Relaxed structures: In0.5625Al0.4375As0.9375P0.0625/Zn0.875Mg0.125S0.375Te0.625 on InAs0.3125P0.6875(110)

Each layer is strained to the substrate's lattice, and an alloy is one quasirandom cell.

Bulk In0.5625Al0.4375As0.9375P0.0625, strained in its (110) plane (7 Al, 15 As, 9 In and 1 P atoms), relaxed in r2SCAN+rVV10:
32
Lattice="8.4117 0 0 0 11.896 0 0 0 8.2612" pbc="T T T"
As 2.094 4.484 1.027
In 8.372 6.027 1.026
As 6.333 10.199 1.019
As 6.318 4.367 1.134
In 4.243 5.989 1.071
As 2.09 10.313 1.125
In 4.248 11.821 1.063
In 8.378 11.831 1.07
Al 6.332 2.954 3.15
As 4.204 7.646 3.115
Al 2.083 8.947 3.148
Al 6.325 8.941 3.143
As 4.315 1.493 3.208
As 8.301 1.469 3.201
In 2.081 2.953 3.151
As 8.408 7.555 3.209
As 6.42 4.506 5.061
In 4.238 5.985 5.132
As 2.099 10.515 5.055
Al 4.24 11.838 5.136
Al 8.382 11.837 5.13
As 1.988 4.624 5.172
Al 8.372 6.041 5.177
As 6.318 10.403 5.165
As 0.001 1.353 7.132
As 4.206 1.378 7.126
P 8.295 7.448 7.119
In 2.087 2.941 7.177
In 6.324 2.938 7.18
As 4.315 7.536 7.219
In 2.042 8.903 7.166
Al 6.369 8.895 7.171

Bulk Zn0.875Mg0.125S0.375Te0.625, strained in its (110) plane (2 Mg, 6 S, 10 Te and 14 Zn atoms), relaxed in r2SCAN+rVV10:
32
Lattice="8.4117 0 0 0 11.896 0 0 0 8.2198" pbc="T T T"
Zn 0.037 0.295 1.044
Zn 4.01 5.717 1.049
S 2.037 4.404 1.078
Te 6.345 4.45 1.073
Te 2.063 10.504 1.091
Te 6.364 10.501 1.083
Zn 4.193 0.144 1.207
Zn 0.164 5.88 1.185
S 0.049 1.652 3.007
S 4.149 1.676 3.005
Zn 6.311 2.778 3.045
Zn 2.072 3.019 3.047
S 0.058 7.307 3.077
Te 4.161 7.345 3.077
Zn 6.509 8.705 3.058
Zn 1.914 8.763 3.063
Mg 4.19 0.14 4.904
Zn 0.164 5.87 4.984
Mg 0.009 0.367 5.139
S 2.039 4.366 5.087
Te 6.355 4.389 5.096
Zn 4.021 5.701 5.116
Te 2.026 10.399 5.085
Te 6.373 10.368 5.092
Te 4.165 1.63 7.243
Zn 6.498 2.904 7.229
Zn 1.962 3.148 7.224
Te 0.053 7.336 7.205
Te 4.153 7.316 7.198
Zn 2.112 8.949 7.221
Zn 6.305 8.863 7.226
S 0.08 1.657 7.279

A superlattice of the two layers (14 Al, 30 As, 18 In, 4 Mg, 2 P, 12 S, 20 Te and 28 Zn atoms), relaxed in r2SCAN:
128
Lattice="8.4117 0 0 0 11.896 0 0 0 32.9619" pbc="T T T"
As 2.077 4.374 0.951
As 2.078 10.325 1.096
As 6.336 10.279 1.061
In 8.401 11.894 1.053
As 6.334 4.299 1.175
In 4.217 5.846 1.2
In 4.221 11.809 1.21
In 8.403 5.886 1.289
In 2.081 2.944 3.142
As 4.204 7.672 3.103
Al 2.079 8.995 3.15
As 8.302 1.472 3.227
Al 6.335 2.96 3.205
Al 6.328 8.995 3.167
As 4.315 1.513 3.308
As 8.408 7.603 3.29
As 6.421 4.538 5.093
As 2.101 10.523 5.087
As 1.989 4.646 5.164
In 4.236 6.023 5.151
Al 8.374 6.072 5.242
As 6.311 10.411 5.22
Al 4.235 11.847 5.211
Al 8.382 11.836 5.159
As 0 1.374 7.152
As 4.198 1.401 7.184
In 2.083 2.974 7.191
In 6.319 2.956 7.191
P 8.295 7.462 7.185
In 2.041 8.916 7.192
Al 6.367 8.906 7.219
As 4.311 7.548 7.256
As 2.087 4.488 9.337
In 8.369 6.038 9.349
As 6.333 10.229 9.314
As 6.314 4.38 9.401
In 4.235 5.999 9.37
As 2.085 10.34 9.398
In 4.244 11.845 9.38
In 8.378 11.865 9.368
Al 6.333 2.975 11.407
As 4.203 7.668 11.404
Al 2.082 8.969 11.406
Al 6.325 8.97 11.429
As 4.321 1.511 11.529
As 8.295 1.481 11.523
In 2.08 2.965 11.479
As 8.408 7.58 11.52
As 6.426 4.555 13.279
As 2.1 10.547 13.295
In 4.247 6.036 13.447
As 2 4.66 13.506
Al 8.383 6.074 13.501
As 6.313 10.41 13.465
Al 4.229 11.869 13.471
Al 8.389 11.858 13.474
In 6.334 2.857 15.266
In 2.058 8.863 15.316
Al 6.369 8.831 15.412
As 0.018 1.338 15.512
As 4.183 1.386 15.483
In 2.069 2.964 15.494
P 8.331 7.412 15.487
As 4.29 7.481 15.607
Zn 4.031 5.877 17.43
Zn 0.134 6.058 17.449
Te 6.33 4.509 17.529
Zn 0.001 0.196 17.649
Zn 4.205 0.164 17.58
S 2.05 4.513 17.614
Te 6.346 10.391 17.591
Te 2.075 10.469 17.651
S 4.152 1.672 19.423
S 0.044 1.654 19.528
Zn 6.311 2.787 19.489
Zn 2.071 3.055 19.539
S 0.058 7.278 19.527
Te 4.161 7.309 19.608
Zn 6.501 8.637 19.59
Zn 1.925 8.717 19.606
Mg 4.196 0.144 21.332
Zn 0.16 5.844 21.436
Mg 0.009 0.36 21.647
S 2.036 4.345 21.592
Te 6.354 4.361 21.576
Zn 4.02 5.664 21.625
Te 2.034 10.403 21.59
Te 6.374 10.371 21.568
Te 4.168 1.599 23.702
Zn 6.493 2.889 23.725
Zn 1.964 3.116 23.716
Te 0.055 7.323 23.664
Te 4.161 7.309 23.685
Zn 2.116 8.94 23.723
Zn 6.312 8.859 23.71
S 0.075 1.638 23.775
Zn 0.041 0.27 25.746
S 2.043 4.397 25.762
Te 6.347 4.435 25.798
Zn 4.017 5.714 25.751
Te 2.063 10.476 25.831
Te 6.367 10.477 25.796
Zn 4.194 0.121 25.89
Zn 0.166 5.875 25.877
S 0.053 1.636 27.699
S 4.151 1.656 27.69
Zn 2.076 3.001 27.716
Zn 6.316 2.766 27.781
S 0.062 7.292 27.778
Te 4.163 7.328 27.793
Zn 6.511 8.691 27.788
Zn 1.917 8.759 27.84
Mg 4.192 0.1 29.561
S 2.043 4.332 29.732
Zn 0.159 5.827 29.66
Mg 0.002 0.341 29.806
Zn 4.033 5.648 29.8
Te 6.375 10.366 29.811
Te 6.362 4.343 29.874
Te 2.027 10.381 29.879
Zn 1.957 3.095 31.844
Te 0.021 7.369 31.832
Te 4.187 7.368 31.814
S 0.037 1.616 31.937
Te 4.199 1.602 31.891
Zn 6.309 8.932 32.01
Zn 6.496 2.973 32.122
Zn 2.106 8.96 32.079
